Relaxed structures: Ge/GaAs0.875Sb0.125 on GaAs(110)

Each layer is strained to the substrate's lattice, and an alloy is one quasirandom cell.

A superlattice of the two layers (As28Ga32Ge64Sb4), relaxed in r2SCAN:
128
Lattice="7.9917 0 0 0 11.302 0 0 0 32.2354" pbc="T T T"
Ge 0.004 0.03 1.005
Ge 1.975 4.3 1.003
Ge 6.018 4.293 0.962
Ge 3.991 5.671 1.025
Ge 1.985 9.889 0.971
Ge 6.013 9.884 1.013
Ge 0.005 5.714 1.065
Ge 3.998 11.252 1.12
Ge 4.001 1.486 3.021
Ge 7.989 1.491 2.983
Ge 1.999 2.897 3.002
Ge 5.995 2.91 2.986
Ge 4 7.153 2.989
Ge 7.989 7.158 3.034
Ge 1.991 8.557 3.018
Ge 6.002 8.565 3.055
Ge 0 0.079 4.994
Ge 3.997 0.088 5.027
Ge 2.002 4.301 5.009
Ge 5.991 4.303 5.004
Ge 0.002 5.709 5.005
Ge 3.996 5.724 4.986
Ge 2.002 9.972 5.014
Ge 5.99 9.975 5.04
Ge 0.001 1.492 6.998
Ge 3.995 1.493 7.022
Ge 1.999 2.904 7.018
Ge 5.993 2.903 7.014
Ge 0.001 7.135 7
Ge 3.995 7.137 6.993
Ge 1.997 8.554 7.011
Ge 5.995 8.55 7.022
Ge 0 0.077 9
Ge 3.996 0.073 9.01
Ge 1.997 4.317 9.015
Ge 5.995 4.317 9.016
Ge 0.001 5.729 9.003
Ge 3.995 5.729 8.998
Ge 1.997 9.962 9.017
Ge 5.995 9.962 9.018
Ge 0.001 1.488 11.002
Ge 3.995 1.489 11.001
Ge 1.998 2.903 11.015
Ge 5.993 2.903 11.02
Ge 0.001 7.135 11.002
Ge 3.995 7.136 11.001
Ge 5.994 8.547 11.012
Ge 1.997 8.55 11.021
Ge 3.996 0.081 12.994
Ge 7.99 0.083 13.005
Ge 1.998 4.319 13.017
Ge 5.993 4.322 13.023
Ge 0.001 5.735 13.006
Ge 3.994 5.736 13.009
Ge 1.997 9.971 13.021
Ge 5.993 9.973 12.999
Ge 3.999 1.429 15.023
Ge 7.987 1.43 15.044
Ge 1.998 2.831 14.968
Ge 5.992 2.845 14.986
Ge 4 7.092 15.042
Ge 7.987 7.091 15.036
Ge 1.997 8.499 14.987
Ge 5.994 8.507 14.955
As 2 4.192 17.002
As 5.991 4.185 17.045
Ga 0.004 5.603 16.963
Ga 3.991 5.616 16.982
As 2 9.849 17.042
As 5.991 9.842 17.005
Ga 0.001 11.28 17.005
Ga 3.994 11.283 16.971
Ga 6.001 8.296 18.9
As 0.019 1.359 19.042
As 3.975 1.362 18.993
Ga 1.994 2.787 19.012
As 0.019 6.943 18.997
As 3.976 6.947 19.033
Ga 1.988 8.382 19.015
Ga 5.996 2.747 19.051
Ga 3.895 11.225 20.939
As 1.981 4.195 21.036
As 6.012 4.193 21.044
Ga 0 5.617 21.047
As 1.968 9.778 21.034
Sb 6.008 9.779 21.01
Ga 0.082 0.012 21.072
Ga 3.997 5.586 21.075
Sb 3.988 1.344 23.084
As 0.021 1.361 23.112
Ga 6.084 2.833 23.077
Ga 1.921 2.856 23.088
As 0.014 6.965 23.107
As 3.981 6.961 23.112
Ga 1.999 8.405 23.084
Ga 5.992 8.336 23.157
As 1.985 4.182 25.119
As 6.009 4.18 25.117
Ga 0.014 5.582 25.131
Ga 3.985 5.561 25.118
As 1.984 9.784 25.119
As 6.012 9.783 25.122
Ga 0.007 11.232 25.122
Ga 3.995 11.155 25.199
As 0.015 1.355 27.128
As 3.981 1.355 27.125
Ga 1.994 2.777 27.112
Ga 6 2.756 27.123
As 0.015 6.96 27.131
As 3.982 6.958 27.13
Ga 6.006 8.315 27.054
Ga 1.985 8.383 27.121
As 1.985 4.177 29.137
As 6.009 4.175 29.129
As 1.973 9.775 29.135
Ga 3.894 11.228 29.085
Ga 0.083 -0.001 29.164
Ga 0.001 5.592 29.154
Ga 3.997 5.57 29.166
Sb 6.002 9.778 29.169
As 0.026 1.402 31.184
Sb 3.981 1.407 31.204
Ga 1.909 2.934 31.246
Ga 6.092 2.893 31.21
As 0.015 6.996 31.201
As 3.98 6.992 31.191
Ga 1.999 8.46 31.223
Ga 5.992 8.375 31.345
